Relaxed point defects in YCuTeO (P4/nmm)

Each is one defect in a periodic cell, named by the atoms that it adds and removes. Nearby atoms may have rearranged, and its site needn't be the most stable one. Unless it was free, the lattice is the bulk crystal's, which may come from another functional.

O in place of one Cu atom (Cu15O17Te16Y16, charge -1), loosely relaxed in r2SCAN:
64
Lattice="-7.9638 -7.9638 0 7.9638 -7.9638 0 0 -7.9638 9.3883" pbc="T T T"
O -0.988 -10.965 0.03
O -6.933 -9 0.031
O -3.025 -8.999 0.029
O 0.996 -8.952 0.005
O 4.972 -8.95 0.006
O 2.989 -6.993 0.047
O -3.047 -4.997 0.05
O 0.994 -5.015 0.028
O 4.977 -5.016 0.029
O -0.993 -3.007 0.04
O -0.965 -14.948 0.072
O 1.051 -12.961 0.051
O -1.023 -6.983 0.064
Y 4.954 -10.948 1.046
Y 1.161 -14.967 1.125
Y -3.015 -10.978 1.086
Y 1.008 -10.949 1.057
Y -3.159 -7 1.12
Y 0.971 -6.986 1.093
Y 4.993 -6.988 1.097
Y 1.019 -3.015 1.095
O 2.984 -14.272 2.323
Te -0.99 -16.926 2.933
Te -0.95 -12.937 2.935
Te -1.002 -8.961 2.929
Te -1.029 -4.988 2.94
Te -4.974 -13.152 3.043
Te 2.987 -9.067 3.039
Te -4.979 -9.223 3.057
Te 2.988 -12.466 3.174
Cu -0.962 -18.909 4.661
Cu -2.883 -16.891 4.733
Cu 0.942 -16.936 4.72
Cu -0.938 -14.927 4.686
Cu -2.897 -12.914 4.687
Cu -1.02 -10.94 4.665
Cu -2.937 -8.966 4.711
Cu 0.882 -8.933 4.731
Cu -1.042 -6.971 4.693
Cu 0.92 -4.977 4.693
Cu 0.94 -12.852 4.767
Cu 5.031 -12.851 4.762
Cu -4.976 -11.194 4.804
Cu 2.979 -7.172 4.868
Cu 2.983 -10.494 5.194
Te -2.919 -14.915 6.448
Te 1.046 -14.92 6.412
Te 4.917 -14.92 6.404
Te 0.959 -18.948 6.479
Te -2.948 -10.97 6.483
Te 0.866 -10.93 6.529
Te 5.108 -10.926 6.524
Te 0.922 -6.967 6.463
Y -4.976 -16.998 8.273
Y 2.987 -16.899 8.293
Y 2.99 -13 8.327
Y -4.977 -12.941 8.282
Y -0.97 -20.957 8.392
Y -1.013 -16.898 8.368
Y -1.014 -12.993 8.388
Y -0.971 -8.941 8.378
O -4.978 -15.002 9.178
O 2.985 -18.892 9.344
O 2.989 -11.017 9.372

O in place of one Cu atom (Cu15O17Te16Y16, charge -3), relaxed in r2SCAN:
64
Lattice="-7.9638 -7.9638 0 7.9638 -7.9638 0 0 -7.9638 9.3883" pbc="T T T"
O -2.938 -12.935 0.033
O 1.039 -12.908 0.05
O -4.938 -10.934 0.008
O 1.043 -8.926 0.036
O -4.911 -6.953 0.009
O -0.949 -6.936 0.041
O -0.934 -2.97 0.007
O -0.94 -14.918 0.118
O -6.923 -8.933 0.099
O 3.048 -6.938 0.093
O 1.048 -4.938 0.087
Y 4.97 -10.967 0.977
Y -2.932 -10.91 1.046
Y 1.045 -10.926 1.08
Y 5.032 -6.953 1.129
Y -2.954 -6.939 1.072
Y 1.033 -6.944 1.109
Y 1.047 -2.953 1.12
Y 1.062 -14.908 1.244
Te -4.645 -9.063 2.948
Te -0.962 -8.889 2.927
Te -0.885 -5.033 2.946
Te -4.927 -12.942 2.975
Te 3.196 -12.818 2.97
Te -1.023 -12.628 3.004
Te 6.481 -9.369 3.032
Te 2.891 -8.917 2.985
O 0.588 -15.331 3.241
Cu 0.944 -17.264 3.781
Cu -1.368 -14.961 4.069
Cu 1.282 -13.839 4.283
Cu -6.882 -12.942 4.733
Cu -2.973 -12.872 4.723
Cu 5.134 -12.917 4.749
Cu -4.982 -10.959 4.728
Cu -0.851 -19.14 4.829
Cu -4.976 -14.879 4.779
Cu 3.02 -10.909 4.794
Cu -0.989 -10.752 4.841
Cu -2.838 -8.911 4.827
Cu 0.933 -8.913 4.759
Cu -0.967 -6.962 4.758
Cu 4.693 -8.89 4.89
Te -2.858 -14.864 6.43
Te 1.063 -18.842 6.463
Te 5.024 -14.884 6.494
Te 5.008 -10.96 6.514
Te -2.975 -10.923 6.52
Te 1.029 -10.901 6.493
Te 1.028 -6.929 6.525
Te 1.084 -14.834 6.609
Y -0.909 -16.855 8.301
Y 3.01 -16.829 8.305
Y -4.971 -12.947 8.33
Y -0.878 -12.935 8.319
Y 3.013 -12.946 8.343
Y -0.938 -20.914 8.388
Y -4.962 -16.9 8.361
Y -0.929 -8.916 8.391
O 2.998 -18.881 9.339
O -2.926 -16.882 9.341
O -2.941 -12.946 9.337
O -0.925 -18.871 9.362
O 5 -16.883 9.382

O in place of one Cu atom (Cu15O17Te16Y16, charge -2, atomic moments summing to 0.8 μB), loosely relaxed in r2SCAN:
64
Lattice="-7.9638 -7.9638 0 7.9638 -7.9638 0 0 -7.9638 9.3883" pbc="T T T"
O -2.937 -12.934 0.032
O 1.041 -12.912 0.033
O -4.938 -10.936 0.007
O 1.042 -8.928 0.03
O -4.915 -6.951 0.002
O -0.949 -6.938 0.047
O -0.933 -2.972 0.008
O -0.938 -14.918 0.108
O -6.923 -8.936 0.093
O 3.045 -6.942 0.084
O 1.048 -4.94 0.088
Y 4.976 -10.965 0.981
Y -2.937 -10.91 1.037
Y 1.05 -10.927 1.066
Y 5.029 -6.953 1.116
Y -2.954 -6.941 1.071
Y 1.035 -6.948 1.109
Y 1.051 -2.958 1.117
Y 1.065 -14.91 1.193
Te -0.947 -8.923 2.939
Te -4.92 -12.936 2.979
Te 3.168 -12.849 2.977
Te -1.006 -12.682 3.03
Te 6.548 -9.306 3.013
Te -4.637 -9.039 2.95
Te 2.935 -8.936 2.977
Te -0.907 -5.03 2.957
O 0.631 -15.314 3.271
Cu 0.979 -17.198 3.891
Cu -1.408 -14.962 4.194
Cu 1.147 -13.771 4.282
Cu -6.888 -12.914 4.72
Cu -2.982 -12.864 4.736
Cu -4.954 -10.933 4.725
Cu -4.969 -14.901 4.757
Cu 5.102 -12.927 4.755
Cu 7.059 -11.156 4.82
Cu 3.011 -10.911 4.776
Cu -2.837 -8.921 4.828
Cu 0.975 -8.938 4.753
Cu -0.983 -6.981 4.755
Cu -0.972 -10.766 4.851
Cu 4.749 -8.915 4.874
Te 1.057 -18.814 6.42
Te -2.883 -14.875 6.442
Te 5.012 -14.892 6.488
Te 5.002 -10.963 6.511
Te -2.963 -10.927 6.523
Te 1.043 -10.916 6.495
Te 1.029 -6.921 6.498
Te 1.065 -14.827 6.602
Y -0.912 -16.857 8.306
Y 3.014 -16.836 8.301
Y -4.963 -12.943 8.317
Y -0.883 -12.939 8.325
Y 3.011 -12.949 8.341
Y -0.943 -20.914 8.373
Y -4.959 -16.903 8.35
Y -0.932 -8.921 8.379
O 3.003 -18.885 9.335
O -2.927 -16.887 9.346
O -2.944 -12.944 9.342
O -0.927 -18.879 9.364
O 5.002 -16.887 9.381

Te in place of one Y atom (Cu16O16Te17Y15, charge +1), loosely relaxed in r2SCAN:
64
Lattice="-7.9638 -7.9638 0 7.9638 -7.9638 0 0 -7.9638 9.3883" pbc="T T T"
O -1.003 -10.942 0.013
O -2.988 -8.965 0.016
O 0.997 -8.955 0.019
O -7.015 -8.906 0.043
O -0.997 -6.967 0.029
O 2.98 -6.968 0.013
O -2.988 -4.976 0.004
O 0.995 -4.988 0.014
O 4.995 -5.005 0.006
O 2.975 -2.986 0.004
O -0.905 -14.974 0.082
Y 4.961 -10.959 1.049
Y -2.991 -10.951 1.067
Y 0.999 -10.958 1.077
Y -3.017 -6.965 1.082
Y 0.984 -6.976 1.094
Y 4.914 -6.967 1.101
Y 0.997 -3.032 1.089
Te 0.756 -15.139 1.193
Te -5.019 -8.955 2.94
Te -0.985 -16.888 2.974
Te -0.967 -12.992 2.965
Te -4.955 -12.93 2.964
Te 3.008 -12.9 2.951
Te -1.011 -8.973 2.972
Te 3.015 -8.946 2.971
Te -0.986 -4.942 2.962
Cu 0.988 -16.984 4.719
Cu -4.989 -14.919 4.735
Cu -1.074 -14.949 4.749
Cu 2.994 -14.916 4.675
Cu -2.972 -12.985 4.698
Cu 1.021 -12.903 4.684
Cu 4.945 -12.941 4.689
Cu -0.92 -10.965 4.724
Cu 3 -10.975 4.726
Cu -4.984 -10.923 4.715
Cu 0.993 -8.972 4.681
Cu -3.038 -8.922 4.676
Cu -1.012 -6.963 4.682
Cu 1.017 -5.004 4.696
Cu -0.929 -18.959 4.751
Cu -3.034 -16.857 4.756
Te 0.993 -14.928 6.415
Te -2.969 -10.949 6.407
Te 5.02 -10.924 6.432
Te 0.973 -6.987 6.449
Te 1.02 -18.93 6.463
Te -2.996 -14.911 6.492
Te 4.986 -14.92 6.461
Te 1.025 -10.946 6.482
Y -1.034 -9.017 8.247
Y -0.968 -20.865 8.313
Y -4.953 -16.903 8.325
Y -0.989 -16.914 8.343
Y 2.982 -16.92 8.318
Y -0.993 -12.956 8.33
Y 2.991 -12.946 8.321
Y -5.011 -12.97 8.357
O 0.965 -20.85 9.353
O 2.996 -18.898 9.386
O 4.992 -16.898 9.382
O -4.958 -14.956 9.359
O -0.981 -10.943 9.385

Te in place of one Y atom (Cu16O16Te17Y15, charge -1), relaxed in r2SCAN:
64
Lattice="-7.9638 -7.9638 0 7.9638 -7.9638 0 0 -7.9638 9.3883" pbc="T T T"
Y -2.989 -10.971 0.985
Y 0.996 -10.948 1.021
Y 4.974 -10.936 0.985
Y -2.986 -6.971 1.015
Y 0.988 -6.971 1.031
Y 4.972 -6.971 1.017
Y 0.997 -2.995 1.021
Te 1.184 -14.936 2.434
Te -0.991 -8.948 2.935
Te -0.987 -4.997 2.936
Te -1.064 -16.969 2.955
Te -4.961 -12.958 2.957
Te -1.064 -12.904 2.956
Te 3.079 -12.74 2.971
Te -4.884 -9.165 2.969
Te 3 -8.948 2.957
Cu 2.986 -14.931 4.597
Cu 0.986 -17.074 4.682
Cu -3.017 -16.888 4.746
Cu -1.163 -14.937 4.708
Cu -3.017 -12.977 4.749
Cu 5.023 -12.975 4.711
Cu 0.988 -12.793 4.685
Cu 6.987 -10.989 4.693
Cu -0.978 -10.921 4.695
Cu -2.947 -8.928 4.71
Cu 0.977 -8.932 4.674
Cu -0.981 -6.974 4.707
Cu 2.969 -6.972 4.72
Cu 0.982 -5.011 4.676
Cu -5.023 -11.088 4.823
Cu 2.937 -10.814 4.823
Te 0.938 -14.933 6.387
Te 4.919 -14.934 6.399
Te 4.995 -10.956 6.418
Te -2.969 -10.945 6.42
Te 0.958 -18.943 6.461
Te -3.022 -14.934 6.483
Te 0.956 -10.928 6.463
Te 0.977 -6.972 6.452
Y -1.003 -16.929 8.306
Y 2.982 -16.924 8.289
Y -1.003 -12.94 8.305
Y 2.982 -12.945 8.289
Y -0.923 -20.975 8.391
Y -5.036 -16.87 8.378
Y -5.036 -13 8.377
Y -0.922 -8.895 8.392
O 1.004 -20.731 9.303
O -4.789 -14.935 9.279
O 6.8 -14.935 9.307
O 1.004 -9.138 9.304
O -1.005 -18.896 9.379
O 3.002 -18.878 9.355
O -2.964 -16.948 9.382
O 0.99 -16.911 9.362
O 4.946 -16.929 9.355
O -0.992 -14.935 9.366
O 2.97 -14.935 9.362
O 0.99 -12.958 9.362
O -2.964 -12.922 9.381
O 4.946 -12.941 9.354
O -1.005 -10.975 9.38
O 3.003 -10.993 9.356

Te in place of one Y atom (Cu16O16Te17Y15, charge -5), loosely relaxed in r2SCAN:
64
Lattice="-7.9638 -7.9638 0 7.9638 -7.9638 0 0 -7.9638 9.3883" pbc="T T T"
O -2.862 -8.936 0.037
O 1.052 -8.898 0.038
O -0.927 -6.918 0.035
O 3.064 -10.865 0.105
O -0.97 -10.83 0.052
O 5.016 -8.971 0.106
O 3.062 -6.924 0.087
O -2.9 -4.909 0.091
O 1.038 -4.898 0.084
O -1.004 -2.95 0.086
O -2.942 -12.788 0.174
O -4.834 -10.9 0.15
Y 5.23 -6.926 1.028
Y 1.029 -2.722 1.004
Y 1.027 -10.925 1.091
Y -2.963 -6.94 1.077
Y 1.052 -6.909 1.1
Te 0.35 -15.521 1.203
Y -2.907 -10.858 1.208
Y 5.038 -10.894 1.179
Te 2.921 -13.001 2.745
Te -4.988 -9.003 2.942
Te -5.026 -12.968 3.026
Te -1.079 -12.927 2.995
Te -0.905 -8.898 3.017
Te 2.985 -8.902 2.98
Te -0.951 -5.009 2.981
Te -1.275 -17.24 3.549
Cu 2.778 -14.917 4.508
Cu 1.006 -13.085 4.5
Cu 4.849 -12.949 4.482
Cu 2.992 -11.071 4.478
Cu -3.016 -9.18 4.576
Cu 1.031 -16.866 4.703
Cu -0.821 -14.949 4.673
Cu -3.041 -12.803 4.69
Cu -1.217 -10.964 4.662
Cu -4.886 -10.933 4.676
Cu -4.97 -14.932 4.812
Cu -6.995 -12.973 4.795
Cu 1.053 -8.933 4.859
Cu -0.951 -6.943 4.877
Cu 6.897 -11.381 5.109
Cu 4.57 -9.022 5.091
Te 4.755 -15.014 6.122
Te 0.943 -11.159 6.166
Te 1.086 -18.847 6.449
Te -2.864 -14.837 6.43
Te 4.789 -11.136 6.525
Te 1.047 -6.937 6.532
Te 1.048 -14.893 6.555
Te -2.994 -10.924 6.609
Y -0.936 -20.797 8.331
Y -4.855 -16.864 8.298
Y -0.91 -8.855 8.323
Y -0.921 -16.864 8.354
Y 3.096 -16.869 8.42
Y -4.962 -12.929 8.448
Y -0.94 -12.843 8.41
Y 3.073 -12.863 8.512
O 6.264 -14.778 8.556
O 1.139 -9.587 8.574
O 1.016 -20.597 9.21
O -4.675 -14.92 9.199

Te in place of one Cu atom (Cu15O16Te17Y16, charge +1), loosely relaxed in r2SCAN:
64
Lattice="-7.9638 -7.9638 0 7.9638 -7.9638 0 0 -7.9638 9.3883" pbc="T T T"
O 0.996 -12.951 0.033
O -1.011 -10.949 0.034
O -6.966 -8.941 0.031
O -3.024 -8.948 0.038
O 0.966 -8.925 0.029
O 4.963 -8.916 0.013
O -3.024 -4.979 0.043
O 0.968 -5.004 0.029
O 4.962 -5.011 0.012
O -1.011 -2.979 0.035
O -0.968 -14.928 0.113
O -1.052 -6.965 0.104
O 2.962 -6.964 0.115
Y 1.023 -14.928 1.123
Y -3.036 -10.957 1.078
Y 0.994 -10.942 1.078
Y 4.93 -10.932 1.081
Y -3.042 -6.965 1.126
Y 0.959 -6.964 1.126
Y 4.976 -6.963 1.113
Y 0.997 -2.986 1.073
Te -1.043 -16.996 2.931
Te -4.995 -12.865 2.909
Te -1.049 -12.862 2.924
Te 2.959 -12.884 2.884
Te -4.993 -9.01 2.882
Te -0.961 -9.048 2.92
Te 2.965 -9.028 2.906
Te -0.968 -4.876 2.917
Cu -4.35 -14.933 4.226
Cu -0.382 -6.962 4.243
Cu 1.02 -17.695 4.269
Cu -1.683 -14.932 4.299
Cu 1.009 -12.263 4.318
Cu 4.924 -12.189 4.257
Cu -3.035 -9.72 4.26
Cu -6.974 -12.699 4.632
Cu -3.003 -12.702 4.637
Cu 1 -9.162 4.648
Cu 4.952 -9.2 4.632
Cu -1 -10.949 4.847
Cu -1.018 -18.907 4.864
Cu -4.993 -11.127 4.896
Cu 2.952 -10.794 4.861
Te 3.062 -14.934 5.989
Te 0.109 -14.927 6.242
Te 1.331 -6.956 6.196
Te 6.011 -14.927 6.257
Te -3.124 -14.927 6.431
Te 0.971 -18.877 6.569
Te 0.972 -10.975 6.561
Te 4.947 -10.996 6.55
Te -2.999 -10.907 6.557
Y -0.993 -20.905 8.42
Y -4.993 -16.943 8.37
Y -1.023 -16.915 8.417
Y 2.963 -16.88 8.402
Y 2.963 -12.978 8.399
Y -4.993 -12.91 8.374
Y -1.023 -12.94 8.419
Y -0.992 -8.949 8.422
O 2.968 -18.892 9.374
O -4.988 -14.927 9.381
O 2.968 -10.964 9.368

Y in place of one O atom (Cu16O15Te16Y17, charge +3), loosely relaxed in r2SCAN:
64
Lattice="-7.9638 -7.9638 0 7.9638 -7.9638 0 0 -7.9638 9.3883" pbc="T T T"
O -2.902 -12.99 0
O -0.917 -10.989 0.023
O -2.912 -9.02 0.042
O 5.061 -8.911 0
O -0.961 -6.969 0.02
O -2.912 -4.918 0.04
O -0.918 -2.949 0.021
O -4.873 -11.077 0.078
O 3.09 -10.825 0.076
O 1.032 -8.948 0.051
O 3.027 -6.969 0.085
O 1.031 -4.99 0.051
Y 1.071 -10.951 1.058
Y -2.953 -6.969 1.053
Y 5.076 -6.968 1.069
Y 1.07 -2.986 1.057
Y -2.888 -11.014 1.169
Y 5.075 -10.888 1.167
Y 1.009 -6.969 1.154
Y 0.897 -14.928 1.839
Te -4.899 -12.958 2.947
Te 2.981 -12.927 2.858
Te -1.062 -9.064 2.945
Te -4.982 -8.972 2.857
Te 3.064 -8.941 2.948
Te -1.063 -4.871 2.942
Te -1.043 -16.896 3.066
Te -1.043 -12.97 3.074
Cu -1.819 -6.968 4.19
Cu -6.889 -12.678 4.519
Cu 1.075 -9.215 4.526
Cu 2.884 -14.931 4.645
Cu -0.779 -18.894 4.716
Cu 1.094 -16.948 4.681
Cu 1.095 -12.914 4.686
Cu 4.768 -12.94 4.72
Cu -0.772 -10.969 4.717
Cu 3.062 -10.959 4.673
Cu -4.902 -10.938 4.672
Cu -3.196 -8.961 4.72
Cu -3.117 -16.814 4.816
Cu -3.124 -13.056 4.821
Cu 2.797 -6.967 4.819
Cu -1.278 -14.936 4.865
Te 0.389 -6.966 5.736
Te 0.87 -14.934 6.397
Te 5.123 -10.968 6.373
Te -2.838 -10.935 6.372
Te 1.134 -18.887 6.477
Te 4.816 -14.933 6.472
Te 1.136 -10.977 6.48
Te -3.265 -14.937 6.628
Y -4.677 -17.312 8.231
Y -4.676 -12.553 8.228
Y -1.043 -20.8 8.257
Y -1.043 -9.065 8.256
Y -0.918 -16.923 8.369
Y 3.014 -16.843 8.352
Y -6.635 -14.933 8.362
Y 3.014 -13.021 8.353
Y -0.918 -12.943 8.368
O 1.162 -20.917 9.198
O -6.802 -16.912 9.196
O -0.734 -22.896 9.345

Y in place of one Te atom (Cu16O16Te15Y17, charge +1), relaxed in r2SCAN:
64
Lattice="-7.9638 -7.9638 0 7.9638 -7.9638 0 0 -7.9638 9.3883" pbc="T T T"
O -2.979 -12.938 0.048
O 0.928 -12.937 0.027
O 2.786 -10.841 0.031
O 2.8 -3.089 0.046
O 0.926 -1.005 0.011
O -1.038 -10.973 0.136
O -3.221 -9.053 0.09
O -3.22 -4.879 0.087
O -1.034 -2.981 0.082
Y 0.907 -6.978 0.888
Y 0.931 -14.941 1.034
Y -3.18 -6.965 1.094
Y 4.987 -6.993 1.103
Y -3.139 -11.018 1.176
Y 4.857 -10.842 1.175
Y 0.894 -2.852 1.236
Y 0.915 -11.104 1.273
Te -1.054 -8.983 2.786
Te -0.985 -5.019 2.756
Te -5.029 -12.967 2.907
Te 3.011 -12.884 2.921
Te -5.091 -8.936 2.911
Te 2.868 -8.894 2.885
Te -1.01 -16.908 2.98
Te -0.742 -13.156 3.171
Cu 1.318 -14.797 4.053
Cu -0.571 -6.98 4.392
Cu -2.932 -12.929 4.516
Cu 6.696 -11.069 4.496
Cu -1.193 -10.922 4.492
Cu 0.796 -9.081 4.644
Cu 4.949 -9.021 4.576
Cu 0.83 -4.854 4.637
Cu -4.565 -14.928 4.661
Cu -5.109 -11.187 4.765
Cu 2.872 -10.615 4.801
Cu 4.586 -12.901 4.977
Cu -3.503 -9.005 4.984
Cu 1.949 -16.891 5.344
Cu 2.084 -12.879 5.411
Cu 3.097 -14.922 5.77
Te 0.691 -18.853 6.34
Te 5.516 -14.953 6.293
Te 1.262 -6.961 6.282
Te -2.564 -14.954 6.354
Te -3.078 -11.058 6.423
Te 0.717 -10.985 6.372
Te 4.883 -10.874 6.479
Y 0.569 -14.891 6.865
Y 3.029 -16.934 8.241
Y -5.105 -16.984 8.32
Y -5.105 -12.87 8.326
Y 3.053 -12.942 8.282
Y -1.031 -8.98 8.345
Y -1.031 -20.888 8.367
Y -1.294 -17.044 8.463
Y -1.313 -12.835 8.452
O 0.855 -16.401 8.607
O 0.864 -13.434 8.646
O -5.072 -14.93 9.31
O 4.963 -16.93 9.36
O -1.255 -14.938 9.371
O 3.032 -14.94 9.358
O 6.945 -14.936 9.366

Y in place of one Te atom (Cu16O16Te15Y17, charge +3), loosely relaxed in r2SCAN:
64
Lattice="-7.9638 -7.9638 0 7.9638 -7.9638 0 0 -7.9638 9.3883" pbc="T T T"
O -3.028 -8.951 0.038
O -3.028 -4.987 0.037
O -2.954 -12.954 0.064
O -0.987 -10.965 0.059
O 2.983 -10.966 0.06
O -4.981 -10.936 0.061
O 0.999 -8.922 0.097
O 5.01 -8.948 0.063
O -0.988 -6.969 0.127
O 2.985 -6.969 0.121
O 0.999 -5.016 0.095
O -0.987 -2.973 0.058
Y 1.003 -14.933 1.005
Y -2.988 -10.951 1.136
Y 0.993 -10.975 1.135
Y 4.976 -10.951 1.135
Y -3.037 -6.969 1.117
Y 5.02 -6.969 1.144
Y 0.993 -2.963 1.136
Y 0.999 -6.969 1.235
Te 3.132 -12.817 2.837
Te -4.832 -9.082 2.836
Te -1.142 -17.063 2.855
Te -1.142 -12.801 2.856
Te -4.983 -12.947 3.123
Te -0.988 -8.931 3.116
Te 2.982 -8.947 3.124
Te -0.985 -5 3.115
Cu -0.286 -14.932 3.927
Cu 2.276 -14.931 3.931
Cu 0.999 -17.04 4.204
Cu 0.999 -12.824 4.204
Cu -1.018 -18.885 4.78
Cu -4.58 -14.928 4.85
Cu -2.988 -12.827 4.779
Cu 4.969 -12.832 4.751
Cu -6.973 -12.62 4.829
Cu -1.015 -10.977 4.779
Cu 3.004 -10.996 4.775
Cu -4.961 -10.904 4.777
Cu 0.992 -9.281 4.823
Cu -2.996 -9.064 4.753
Cu 4.977 -9.07 4.778
Cu -1.407 -6.967 4.845
Te -2.137 -14.934 6.219
Te 4.144 -14.933 6.224
Y 1.002 -14.933 6.308
Te 0.996 -6.971 6.309
Te 0.997 -18.331 6.43
Te 0.998 -11.533 6.429
Te 4.975 -10.961 6.552
Te -2.987 -10.937 6.552
Y -4.981 -16.948 8.34
Y -4.981 -12.918 8.339
Y -0.996 -20.888 8.354
Y -0.995 -8.978 8.354
Y -1.046 -16.951 8.524
Y 3.046 -16.954 8.516
Y -1.046 -12.915 8.523
Y 3.046 -12.911 8.517
O -4.968 -14.933 9.319
O 6.958 -14.933 9.346
O 0.994 -20.884 9.353
O 0.994 -8.981 9.353

Y in place of one Te atom (Cu16O16Te15Y17, charge -1), loosely relaxed in r2SCAN:
64
Lattice="-7.9638 -7.9638 0 7.9638 -7.9638 0 0 -7.9638 9.3883" pbc="T T T"
O -1.038 -10.99 0.049
O 3.008 -6.969 0.015
O -1.037 -2.947 0.047
O -3.14 -9.006 0.061
O -3.139 -4.93 0.06
Y 0.941 -6.969 1.046
Y 1.013 -14.932 1.105
Y 0.961 -10.989 1.087
Y -3.091 -6.968 1.096
Y 5.011 -6.968 1.097
Y 0.962 -2.945 1.087
Y -3.076 -11.022 1.163
Y 4.888 -10.879 1.162
Te -0.97 -8.967 2.769
Te -0.971 -4.967 2.77
Te -0.932 -16.94 2.876
Te -5.043 -12.952 2.926
Te -0.933 -12.924 2.878
Te 3.006 -12.902 2.875
Te -4.957 -8.996 2.875
Te 2.92 -8.948 2.927
Cu -0.412 -6.968 4.341
Cu 0.006 -14.934 4.37
Cu -4.318 -14.933 4.543
Cu -2.936 -12.795 4.472
Cu 6.808 -11.008 4.539
Cu -1.162 -10.891 4.538
Cu 5.028 -9.109 4.468
Cu -7.128 -12.754 4.673
Cu -5.202 -11.005 4.698
Cu 2.76 -10.896 4.699
Cu 0.835 -9.147 4.674
Cu 1.663 -16.58 5.146
Cu 1.663 -13.286 5.143
Cu 4.092 -12.963 5.319
Cu -3.873 -8.935 5.319
Cu 3.059 -14.933 6.14
Te 5.666 -14.935 6.128
Te -2.323 -14.932 6.21
Te 1.486 -6.969 6.188
Te 0.728 -18.783 6.37
Te -3.103 -11.077 6.416
Te 0.727 -11.085 6.369
Te 4.861 -10.824 6.414
Y 0.62 -14.931 7.143
Y -1.002 -20.926 8.323
Y -5.048 -16.96 8.316
Y 3.071 -16.927 8.291
Y -5.049 -12.903 8.316
Y 3.069 -12.937 8.29
Y -1.003 -8.938 8.324
Y -1.252 -17.06 8.424
Y -1.251 -12.804 8.422
O 0.924 -16.665 8.967
O 0.923 -13.198 8.969
O -5.01 -14.931 9.322
O -1.117 -14.932 9.272
O -0.964 -22.895 9.383
O 0.97 -20.9 9.365
O 2.904 -18.864 9.385
O 4.995 -16.904 9.372
O 4.994 -12.959 9.371
O 2.904 -11 9.384
O 0.971 -8.962 9.364

Y in place of one Te atom (Cu16O16Te15Y17, charge +2, atomic moments summing to 0.6 μB), loosely relaxed in r2SCAN:
64
Lattice="-7.9638 -7.9638 0 7.9638 -7.9638 0 0 -7.9638 9.3883" pbc="T T T"
O -2.966 -12.968 0.033
O -0.971 -10.962 0.023
O 2.97 -10.958 0.023
O -4.994 -10.942 0.024
O -3.012 -8.936 0.009
O 4.998 -8.931 0.032
O -3.012 -4.999 0.01
O -0.97 -2.974 0.024
O 0.997 -8.952 0.265
O -1 -6.967 0.269
O 3.001 -6.967 0.278
O 0.997 -4.982 0.264
Y 1.006 -14.931 0.949
Y -2.987 -10.95 1.051
Y 0.998 -11.002 1.143
Y 4.976 -10.948 1.051
Y -3.055 -6.968 1.127
Y 0.998 -2.933 1.144
Y 5.047 -6.968 1.151
Y 1 -6.967 1.343
Te 3.19 -12.775 2.833
Te -4.774 -9.125 2.833
Te -1.197 -17.102 2.851
Te -1.196 -12.757 2.852
Te -4.975 -12.934 3.16
Te 2.989 -8.964 3.159
Te -0.996 -8.944 3.154
Te -0.996 -4.99 3.157
Cu -0.281 -14.931 3.721
Cu 2.268 -14.932 3.727
Cu 0.999 -17.041 4.088
Cu 1.001 -12.823 4.09
Cu -1.035 -18.889 4.817
Cu -2.992 -12.838 4.824
Cu 4.969 -12.842 4.808
Cu -1.032 -10.975 4.818
Cu 3.018 -10.995 4.815
Cu -4.944 -10.91 4.817
Cu -2.995 -9.065 4.803
Cu 4.969 -9.062 4.822
Cu -4.554 -14.932 4.864
Cu -6.972 -12.592 4.854
Cu 0.992 -9.314 4.851
Cu -1.456 -6.972 4.859
Y 0.996 -14.933 6.125
Te -2.149 -14.934 6.238
Te 4.141 -14.936 6.242
Te 0.998 -6.971 6.298
Te 0.994 -18.26 6.394
Te 0.994 -11.608 6.396
Te 4.974 -10.961 6.579
Te -2.987 -10.942 6.579
Y -1.007 -20.884 8.326
Y -4.965 -16.948 8.313
Y -4.964 -12.915 8.312
Y -1.006 -8.979 8.327
Y -0.964 -16.88 8.566
Y 2.964 -16.875 8.553
Y -0.965 -12.983 8.566
Y 2.965 -12.988 8.553
O 0.998 -20.888 9.323
O -4.963 -14.931 9.298
O 6.962 -14.931 9.325
O 0.998 -8.974 9.325

Y in place of one Te atom (Cu16O16Te15Y17, charge -2, atomic moments summing to 0.8 μB), relaxed in r2SCAN:
64
Lattice="-7.9638 -7.9638 0 7.9638 -7.9638 0 0 -7.9638 9.3883" pbc="T T T"
O -1.043 -11 0.029
O -3.134 -4.937 0.049
O -1.043 -2.938 0.029
O -3.135 -8.999 0.05
Y 1.011 -14.932 1.113
Y -3.077 -11.015 1.138
Y 0.952 -10.969 1.056
Y 4.887 -10.886 1.138
Y -3.074 -6.968 1.082
Y 0.929 -6.969 1.074
Y 4.988 -6.968 1.076
Y 0.953 -2.967 1.056
Te -0.978 -8.971 2.777
Te -0.975 -4.961 2.777
Te -0.937 -16.937 2.873
Te -5.026 -12.954 2.908
Te -0.936 -12.924 2.874
Te 3.006 -12.903 2.871
Te -4.959 -8.996 2.87
Te 2.94 -8.947 2.911
Cu -0.397 -6.968 4.34
Cu 0.011 -14.931 4.425
Cu -2.928 -12.809 4.496
Cu -1.154 -10.902 4.55
Cu 5.039 -9.084 4.499
Cu -4.305 -14.931 4.556
Cu 6.815 -10.994 4.55
Cu -5.199 -11.01 4.689
Cu 2.764 -10.892 4.691
Cu 0.843 -9.139 4.656
Cu 0.842 -4.799 4.659
Cu 1.652 -16.593 5.185
Cu 1.652 -13.273 5.186
Cu 4.068 -12.964 5.346
Cu -3.895 -8.94 5.343
Cu 3.065 -14.933 6.118
Te 5.679 -14.936 6.115
Te -2.323 -14.931 6.218
Te 1.511 -6.97 6.178
Te 0.747 -18.837 6.384
Te -3.095 -11.072 6.415
Te 0.746 -11.03 6.383
Te 4.869 -10.829 6.413
Y 0.649 -14.932 7.243
Y -1.007 -20.932 8.318
Y -5.048 -16.952 8.31
Y 3.047 -16.936 8.277
Y -5.048 -12.913 8.31
Y 3.046 -12.928 8.276
Y -1.006 -8.933 8.319
Y -1.25 -17.06 8.377
Y -1.249 -12.805 8.376
O 0.916 -16.713 9.027
O 0.916 -13.151 9.028
O -5.009 -14.932 9.326
O -1.099 -14.932 9.268
O -0.973 -22.896 9.387
O 0.968 -20.909 9.364
O 2.906 -18.882 9.368
O 4.979 -16.901 9.355
O 2.973 -14.932 9.37
O 4.979 -12.963 9.354
O 2.907 -10.983 9.367
O 0.969 -8.955 9.364
